Relaxed structures: R-3m CuRhO2(01-12) on F-43m InP(100)

2 cells of CuRhO2(01-12) on 2 of InP(100), with [2-1-10] along [001]; the film is strained by −1.3% and −4.2% in the plane and +2.8% along its normal. The learned potential PET-MAD placed the film on the substrate, for up to three pairs of terminations. DFT then relaxed up to 6 Å on each side of the interface, with the rest of the substrate held and the rest of the film rigid, and the same atoms of each slab alone.

The interface (18 Cu, 16 In, 36 O, 16 P and 18 Rh atoms), relaxed in r2SCAN+rVV10:
104
Lattice="4.162 4.162 0 -4.162 4.162 0 0 0 60.48" pbc="T T F"
P 0.004 6.188 7.119
In -1.606 6.25 8.941
In 1.603 6.253 8.952
P 2.081 4.167 10.35
P -2.086 4.17 10.353
In -0.003 0.025 11.848
In -0.002 4.137 11.844
P 0 2.081 13.313
P 0 6.243 13.313
In -2.081 2.081 14.784
In 2.081 2.081 14.784
P -2.081 4.162 16.256
P 2.081 4.162 16.256
In 0 0 17.727
In 0 4.162 17.727
P 0 2.081 19.199
P 0 6.243 19.199
In -2.081 2.081 20.67
In 2.081 2.081 20.67
P -2.081 4.162 22.142
P 2.081 4.162 22.142
In 0 0 23.613
In 0 4.162 23.613
P 0 2.081 25.085
P 0 6.243 25.085
In -2.051 2.111 26.512
In 2.036 2.113 26.615
P -2.134 4.135 28.008
P 2.306 4.255 28.117
In 0.09 7.42 29.496
In -0.529 3.312 29.729
P 1.303 5.075 29.92
O 2.281 2.386 31.22
O 0.126 0.208 31.302
Rh 0.305 2.184 31.823
Rh 2.313 4.314 31.858
Cu -0.819 5.355 32.13
Cu -2.825 3.312 32.237
O -1.577 2.024 32.617
O 0.444 4.072 32.603
O 0.758 1.737 33.928
O 2.827 3.824 33.866
Rh -1.162 1.574 34.535
Rh 0.911 3.656 34.533
Cu -0.133 6.784 34.504
Cu -2.21 4.707 34.565
O -1 3.49 35.172
O 1.072 5.582 35.16
O -0.801 1.211 36.52
O 1.28 3.292 36.52
Rh -0.641 3.133 37.139
Cu -3.764 4.17 37.137
Rh 1.44 5.214 37.139
Cu -1.683 6.251 37.137
O -2.561 2.974 37.758
O -0.48 5.055 37.758
O -0.313 2.804 39.131
O 1.767 4.885 39.131
Cu 0.886 1.601 39.748
Cu 2.967 3.682 39.748
Rh -2.234 2.645 39.75
Rh -0.153 4.726 39.75
O -2.073 4.567 40.369
O 0.008 6.648 40.369
O -1.907 2.316 41.742
O 0.174 4.397 41.742
Cu -0.707 1.113 42.359
Cu 1.374 3.194 42.359
Rh -1.746 4.238 42.361
Rh 0.335 6.319 42.361
O -3.666 4.079 42.98
O -1.585 6.16 42.98
O -1.419 3.909 44.352
O 0.662 5.99 44.352
Cu -0.219 2.706 44.969
Rh -3.339 3.75 44.972
Cu 1.862 4.787 44.969
Rh -1.258 5.831 44.972
O 0.984 1.51 45.591
O 3.065 3.591 45.591
O -3.012 3.421 46.963
O -0.931 5.502 46.963
Cu -1.812 2.218 47.58
Cu 0.269 4.299 47.58
Rh -2.851 5.343 47.582
Rh -0.77 7.424 47.582
O -0.609 1.022 48.201
O 1.472 3.103 48.201
O -2.513 5.004 49.577
O -0.432 7.085 49.577
Rh -0.267 0.676 50.199
Rh 1.814 2.757 50.199
Cu -1.327 3.819 50.298
Cu 0.754 5.9 50.298
O -0.094 2.585 50.839
O 1.987 4.666 50.839
O 0.087 0.315 52.168
O 2.168 2.396 52.168
Cu -2.833 3.229 52.601
Cu -0.752 5.31 52.601
Rh 0.203 2.281 52.8
Rh 2.284 4.362 52.8
O -1.676 2.079 53.362
O 0.405 4.16 53.362

The strained slab of R-3m CuRhO2(01-12) alone (18 Cu, 36 O and 18 Rh atoms), relaxed in r2SCAN+rVV10:
72
Lattice="4.162 4.162 0 -4.162 4.162 0 0 0 35.84" pbc="T T F"
O -3.921 4.329 6.957
O -1.84 6.41 6.957
Rh 0.442 2.047 7.49
Rh 2.523 4.128 7.49
Cu -2.762 3.17 7.686
Cu -0.682 5.251 7.686
O -1.522 1.93 8.119
O 0.559 4.011 8.119
O 0.747 1.743 9.446
O 2.828 3.824 9.446
Cu -2.178 4.668 9.968
Cu -0.097 6.749 9.968
Rh -1.164 1.573 10.081
Rh 0.917 3.654 10.081
O -0.998 3.488 10.706
O 1.083 5.569 10.706
O -0.818 1.227 12.078
O 1.263 3.308 12.078
Rh -0.657 3.149 12.698
Cu -3.781 4.186 12.695
Rh 1.424 5.23 12.698
Cu -1.7 6.267 12.695
O -2.578 2.99 13.317
O -0.497 5.071 13.317
O -0.33 2.82 14.689
O 1.751 4.901 14.689
Cu 0.869 1.617 15.306
Rh -2.25 2.661 15.308
Cu 2.95 3.698 15.306
Rh -0.169 4.742 15.308
O -2.09 4.583 15.927
O -0.009 6.664 15.927
O -1.923 2.332 17.3
O 0.158 4.413 17.3
Cu -0.724 1.129 17.917
Cu 1.357 3.21 17.917
Rh -1.762 4.254 17.919
Rh 0.319 6.335 17.919
O -3.683 4.095 18.538
O -1.602 6.176 18.538
O -1.435 3.925 19.91
O 0.646 6.006 19.91
Cu -0.236 2.722 20.528
Rh -3.355 3.766 20.53
Cu 1.845 4.803 20.528
Rh -1.274 5.847 20.53
O 0.967 1.526 21.149
O 3.048 3.607 21.149
O -3.028 3.437 22.521
O -0.947 5.518 22.521
Cu -1.829 2.234 23.138
Cu 0.252 4.315 23.138
Rh -2.867 5.359 23.141
Rh -0.786 7.44 23.141
O -0.626 1.038 23.76
O 1.455 3.119 23.76
O -2.529 5.02 25.135
O -0.448 7.101 25.135
Rh -0.284 0.692 25.757
Rh 1.797 2.773 25.757
Cu -1.343 3.835 25.856
Cu 0.738 5.916 25.856
O -0.111 2.601 26.398
O 1.97 4.682 26.398
O 0.071 0.331 27.726
O 2.152 2.412 27.726
Cu -2.849 3.245 28.16
Cu -0.768 5.326 28.16
Rh 0.186 2.297 28.358
Rh 2.267 4.378 28.358
O -1.692 2.095 28.92
O 0.389 4.176 28.92

The interface (18 Cu, 16 In, 36 O, 16 P and 18 Rh atoms), relaxed in r2SCAN+rVV10:
104
Lattice="4.162 4.162 0 -4.162 4.162 0 0 0 60.48" pbc="T T F"
In -0.001 0.005 7.906
P 0.001 2.387 8.114
P 0.001 5.946 8.111
In -2.08 6.242 9.666
In 2.078 6.242 9.667
P -2.088 4.161 11.155
P 2.088 4.16 11.155
In 0 0 12.618
In 0 4.162 12.618
P 0 2.081 14.09
P 0 6.243 14.09
In -2.081 2.081 15.561
In 2.081 2.081 15.561
P -2.081 4.162 17.033
P 2.081 4.162 17.033
In 0 0 18.504
In 0 4.162 18.504
P 0 2.081 19.976
P 0 6.243 19.976
In -2.081 2.081 21.447
In 2.081 2.081 21.447
P -2.081 4.162 22.919
P 2.081 4.162 22.919
In 0 0 24.39
In 0 4.162 24.39
P -0.067 6.208 25.833
P 0.04 2.131 25.909
In 2.008 6.201 27.25
In 2.155 2.174 27.489
P -2.377 4.125 28.738
P 2.368 4.314 28.847
In 0.001 3.567 29.392
O -3.075 4.112 30.289
O -1.062 6.186 30.533
Rh 3.219 3.97 30.987
Rh 1.135 1.93 31.054
Cu -2.019 2.958 31.434
Cu 0.103 5.152 31.518
O -0.737 1.697 31.809
O 1.39 3.796 31.838
O -0.415 7.704 33.045
O -2.48 5.581 33.201
Rh -0.254 1.273 33.735
Cu 0.783 6.505 33.706
Rh 1.841 3.352 33.751
Cu -1.295 4.399 33.835
O -0.071 3.181 34.388
O 1.979 5.29 34.364
O 0.123 0.909 35.729
O 2.205 2.99 35.729
Rh 0.284 2.831 36.348
Cu -2.839 3.868 36.346
Rh 2.365 4.912 36.348
Cu -0.758 5.949 36.346
O -1.636 2.672 36.968
O 0.445 4.753 36.968
O 0.611 2.502 38.34
O 2.692 4.583 38.34
Rh -1.309 2.343 38.959
Rh 0.772 4.424 38.959
Cu -2.351 5.462 38.957
Cu -0.27 7.543 38.957
O -1.148 4.265 39.578
O 0.933 6.346 39.578
O -0.982 2.014 40.951
O 1.099 4.095 40.951
Cu 0.218 0.812 41.568
Cu 2.299 2.893 41.568
Rh -0.821 3.936 41.57
Rh 1.26 6.017 41.57
O -2.741 3.777 42.189
O -0.66 5.858 42.189
O -0.494 3.607 43.561
O 1.587 5.688 43.561
Cu 0.706 2.405 44.178
Rh -2.414 3.449 44.181
Cu 2.787 4.486 44.178
Rh -0.333 5.53 44.181
O -2.253 5.37 44.8
O -0.172 7.451 44.8
O -2.087 3.119 46.172
O -0.006 5.2 46.172
Cu -0.887 1.917 46.789
Cu 1.194 3.998 46.789
Rh -1.926 5.042 46.791
Rh 0.155 7.123 46.791
O 0.316 0.72 47.411
O 2.397 2.801 47.411
O -1.588 4.702 48.786
O 0.493 6.783 48.786
Rh -3.504 4.537 49.408
Rh -1.423 6.618 49.408
Cu -0.402 3.517 49.507
Cu 1.679 5.598 49.507
O 0.831 2.283 50.049
O 2.912 4.364 50.049
O -3.15 4.176 51.377
O -1.069 6.257 51.377
Cu -1.907 2.927 51.81
Cu 0.173 5.008 51.81
Rh 1.128 1.979 52.009
Rh 3.209 4.06 52.009
O -0.751 1.778 52.571
O 1.33 3.858 52.571
